Relaxed crystal structures

K2Na2BeP2 (R-3m), relaxed in r2SCAN+rVV10:
{"group": "R-3m", "cell": {"a": 5.11, "c": 25.593}, "sites": [["K", "6c", 0, 0, 0.2077], ["Na", "6c", 0, 0, 0.3797], ["Be", "3a", 0, 0, 0], ["P", "6c", 0, 0, 0.0772]]}

Rb2K2BeP2 (R-3m), relaxed in r2SCAN+rVV10:
{"group": "R-3m", "cell": {"a": 5.597, "c": 26.021}, "sites": [["Rb", "6c", 0, 0, 0.208], ["K", "6c", 0, 0, 0.3736], ["Be", "3a", 0, 0, 0], ["P", "6c", 0, 0, 0.0762]]}

Rb2Na2ZnP2 (R-3m), relaxed in r2SCAN:
{"group": "R-3m", "cell": {"a": 5.261, "c": 27.95}, "sites": [["Rb", "6c", 0, 0, 0.2065], ["Na", "6c", 0, 0, 0.3839], ["Zn", "3a", 0, 0, 0], ["P", "6c", 0, 0, 0.0782]]}

Cs2Na2BeP2 (R-3m), relaxed in r2SCAN:
{"group": "R-3m", "cell": {"a": 5.21, "c": 29.313}, "sites": [["Cs", "6c", 0, 0, 0.2098], ["Na", "6c", 0, 0, 0.3723], ["Be", "3a", 0, 0, 0], ["P", "6c", 0, 0, 0.0675]]}

K2Na2ZnP2 (R-3m), relaxed in r2SCAN+rVV10:
{"group": "R-3m", "cell": {"a": 5.162, "c": 26.595}, "sites": [["K", "6c", 0, 0, 0.2068], ["Na", "6c", 0, 0, 0.3872], ["Zn", "3a", 0, 0, 0], ["P", "6c", 0, 0, 0.0821]]}

Rb2Na2BeP2 (R-3m), relaxed in r2SCAN:
{"group": "R-3m", "cell": {"a": 5.203, "c": 26.96}, "sites": [["Rb", "6c", 0, 0, 0.2076], ["Na", "6c", 0, 0, 0.3767], ["Be", "3a", 0, 0, 0], ["P", "6c", 0, 0, 0.0734]]}
